Relaxed structures: Zn0.625Cd0.375S0.4375Te0.5625/Hg0.1875Cd0.75Mg0.0625S0.75Se0.25 on InP(001)

Each layer is strained to the substrate's lattice, and an alloy is one quasirandom cell.

Bulk Zn0.625Cd0.375S0.4375Te0.5625, strained in its (001) plane (6 Cd, 7 S, 9 Te and 10 Zn atoms), relaxed in r2SCAN+rVV10:
32
Lattice="8.3226 0 0 0 8.3226 0 0 0 12.008" pbc="T T T"
Zn 3.967 4.24 0.667
Cd 4.021 8.281 0.667
Zn 0.196 4.375 0.808
Zn 0.193 8.09 0.815
Te 6.205 4.236 2.119
S 2.122 4.246 2.159
Te 6.321 8.254 2.204
S 2.021 8.256 2.253
Zn 2.048 2.11 3.35
Zn 2.17 6.224 3.516
Zn 6.29 2.102 3.614
Zn 6.072 6.229 3.795
S 4.054 6.283 4.931
Te 4.094 2.015 4.995
Te 0.082 2.131 5.13
Te 0.036 6.203 5.093
Cd 4.17 4.324 6.522
Zn 0.031 4.193 6.714
Cd 4.001 8.115 6.712
Cd 0.138 8.296 6.927
Te 2.058 4.289 8.299
Te 6.303 4.309 8.314
S 2.145 8.11 8.474
Te 6.161 8.232 8.49
Cd 2.208 1.955 9.741
Zn 2.071 6.297 9.974
Cd 6.097 2.181 10.065
Zn 6.271 6.213 10.146
S 4.096 6.133 11.253
S 0.095 6.244 11.354
Te 0.104 2.066 11.542
S 4.032 2.218 11.487

Bulk Hg0.1875Cd0.75Mg0.0625S0.75Se0.25, strained in its (001) plane (12 Cd, 3 Hg, 1 Mg, 12 S and 4 Se atoms), relaxed in r2SCAN+rVV10:
32
Lattice="8.3226 0 0 0 8.3226 0 0 0 11.9382" pbc="T T T"
Cd 4.149 4.18 0.736
Hg 4.156 8.301 0.699
Hg 8.319 8.302 0.834
Cd 0.002 4.178 0.872
S 6.2 4.182 2.248
S 2.116 4.178 2.255
S 2.118 8.305 2.273
S 6.198 8.304 2.266
Cd 2.137 2.088 3.677
Cd 6.182 2.085 3.693
Cd 2.083 6.233 3.738
Cd 6.24 6.239 3.754
Se 0.009 2.097 5.221
S 4.149 2.112 5.213
S 0.009 6.224 5.206
S 4.153 6.21 5.198
Hg 4.104 8.318 6.64
Cd 4.147 4.167 6.706
Cd 0.083 8.26 6.717
Cd 0.018 4.224 6.784
S 2.112 4.226 8.237
S 6.216 4.174 8.18
Se 6.238 8.316 8.206
S 2.102 8.263 8.257
Cd 2.139 2.086 9.631
Mg 2.149 6.239 9.644
Cd 6.183 2.148 9.703
Cd 6.175 6.18 9.734
Se 0.066 6.211 11.145
S 4.08 6.213 11.148
Se 0.017 2.107 11.197
S 4.144 2.105 11.2

A superlattice of the two layers (25 Cd, 5 Hg, 1 Mg, 29 S, 5 Se, 14 Te and 17 Zn atoms), relaxed in r2SCAN:
96
Lattice="8.3226 0 0 0 8.3226 0 0 0 35.9171" pbc="T T T"
Cd 4.02 0.026 0.671
Zn 4.01 4.157 0.696
Zn 0.162 4.241 0.778
Zn 0.187 8.209 0.751
S 2.109 4.18 2.128
Te 6.221 4.166 2.15
S 2 8.295 2.223
Te 6.334 8.283 2.187
Zn 2.046 2.103 3.375
Zn 2.162 6.214 3.46
Zn 6.291 2.065 3.681
Zn 6.09 6.224 3.744
S 4.058 6.273 4.885
Te 4.084 2.003 5.031
Te 0.045 6.193 5.072
Te 0.091 2.114 5.169
Cd 4.165 4.338 6.526
Zn 0.032 4.196 6.716
Cd 4.001 8.081 6.716
Cd 0.137 8.262 6.941
Te 2.053 4.292 8.315
Te 6.304 4.31 8.325
S 2.145 8.105 8.49
Te 6.159 8.224 8.505
Cd 2.188 1.952 9.764
Zn 2.063 6.298 9.996
Cd 6.106 2.18 10.083
Zn 6.27 6.21 10.166
S 4.09 6.131 11.268
S 0.093 6.247 11.39
S 4.03 2.217 11.498
Te 0.1 2.053 11.595
Zn 3.962 4.24 12.694
Cd 4.02 8.279 12.692
Zn 0.202 4.376 12.855
Zn 0.185 8.074 12.895
Te 6.195 4.262 14.139
S 2.133 4.256 14.211
S 2.041 8.238 14.314
Te 6.293 8.232 14.272
Zn 2.055 2.101 15.384
Zn 6.28 2.121 15.606
Zn 2.216 6.226 15.631
Zn 6.018 6.209 15.883
Te 4.113 2.134 17.031
Te 0.064 2.138 17.098
Te 0.015 6.18 17.125
S 4.06 6.249 17.113
Cd 4.129 4.316 18.788
Hg 4.124 8.305 18.756
Hg 0.007 8.314 18.877
Cd 0.005 4.162 19.022
S 6.167 4.192 20.343
S 6.189 8.298 20.338
S 2.136 4.193 20.371
S 2.111 8.292 20.379
Cd 2.149 2.081 21.779
Cd 6.159 2.075 21.783
Cd 2.071 6.241 21.874
Cd 6.239 6.253 21.862
Se 0.002 2.104 23.314
S 4.146 2.118 23.337
S 4.153 6.212 23.322
S 8.32 6.226 23.34
Hg 4.102 0 24.765
Cd 4.141 4.173 24.843
Cd 0.086 8.277 24.84
Cd 0.019 4.214 24.913
S 6.215 4.173 26.318
Se 6.237 8.321 26.331
S 2.11 4.231 26.392
S 2.103 8.267 26.397
Cd 2.143 2.084 27.794
Cd 6.182 2.144 27.841
Mg 2.172 6.25 27.8
Cd 6.181 6.189 27.865
Se 0.071 6.238 29.286
S 4.102 6.22 29.315
Se 0.007 2.089 29.351
S 4.157 2.102 29.367
Cd 4.182 4.18 30.847
Hg 4.192 8.305 30.824
Cd 8.305 4.188 30.922
Hg 8.285 8.298 30.96
S 2.099 4.179 32.302
S 6.23 4.187 32.38
S 2.119 8.308 32.367
S 6.203 8.305 32.458
Cd 2.099 2.11 33.743
Cd 2.09 6.216 33.797
Cd 6.23 2.118 33.879
Cd 6.262 6.213 33.942
S 4.106 2.22 35.288
S 4.113 6.121 35.319
Se 0.07 2.073 35.419
S 0.083 6.223 35.38
